Relaxed crystal structures

ScP (P63/mmc), relaxed in r2SCAN+rVV10:
{"group": "P6_3/mmc", "cell": {"a": 4.496, "c": 5.227}, "sites": [["Sc", "2c", "1/3", "2/3", 0.25], ["P", "2d", "1/3", "2/3", 0.75]]}

RuSi (P63/mmc), relaxed in r2SCAN+rVV10:
{"group": "P6_3/mmc", "cell": {"a": 4.026, "c": 4.735}, "sites": [["Ru", "2c", "1/3", "2/3", 0.25], ["Si", "2d", "1/3", "2/3", 0.75]]}

AlP (P63/mmc), relaxed in r2SCAN+rVV10:
{"group": "P6_3/mmc", "cell": {"a": 3.592, "c": 5.7}, "sites": [["Al", "2a", 0, 0, 0], ["P", "2c", "1/3", "2/3", 0.25]]}
